Computed properties of MgAl2TiN4 (P-6m2)

This crystal was derived from MgIn2TiN4 (P-6m2; itself a randomly generated crystal) by replacing In by Al.

Method
Structure relaxed by PBEsol in the program VASP. Also run on that structure: rSCAN (GPAW). Relaxed separately: the machine-learned potential PET-OMAD-S and PBE (Quantum ESPRESSO).

Computing times, on virtual CPUs of a shared server
Method | k-points | One run
PBEsol (VASP) | 8×8×3 | not given
PBE (Quantum ESPRESSO) | 8×8×3 | 1.7 min on 1 CPU
rSCAN (GPAW) | 8×8×3 | not given
PET-OMAD-S | n/a | under 1 s on 1 CPU
One run is the wall time to compute the 8-atom cell from scratch, at fixed geometry with those k-points, plus any analysis of its bands, orbitals and charges, which differs between methods.

Structure
data_MgAl2TiN4
_symmetry_space_group_name_H-M 'P-6m2'
_symmetry_Int_Tables_number 187
_cell_length_a 3.33
_cell_length_b 3.33
_cell_length_c 9.007
_cell_angle_alpha 90
_cell_angle_beta 90
_cell_angle_gamma 120
loop_
_atom_site_label
_atom_site_fract_x
_atom_site_fract_y
_atom_site_fract_z
N1 0.6667 0.3333 0.2409
N2 0 0 0
N3 0.3333 0.6667 0.5
Mg1 0.6667 0.3333 0.5
Ti1 0.6667 0.3333 0
Al1 0.3333 0.6667 0.287

Mg has 5 N at 1.92 to 2.33 Å; Ti has 5 N at 1.92 to 2.17 Å; Al has 4 N at 1.92 to 1.97 Å.

Properties
Property | PBEsol | PET-OMAD-S | rSCAN | PBE
Band gap (eV) | 0.05 | n/a | 0.28 | 0.10
Formation energy (eV/atom) | −1.204 | −1.200 | n/a | −1.073
Volume per atom (Å³) | 10.81 | 10.81 | n/a | 11.08
Bulk modulus (GPa) | 186 | 187 | n/a | n/a
Shear modulus (GPa) | 84 | 87 | n/a | n/a
Debye temperature from elasticity (K) | 736 | 751 | n/a | n/a

Stability
At 0 K, PBEsol finds no imaginary vibration at the zone centre.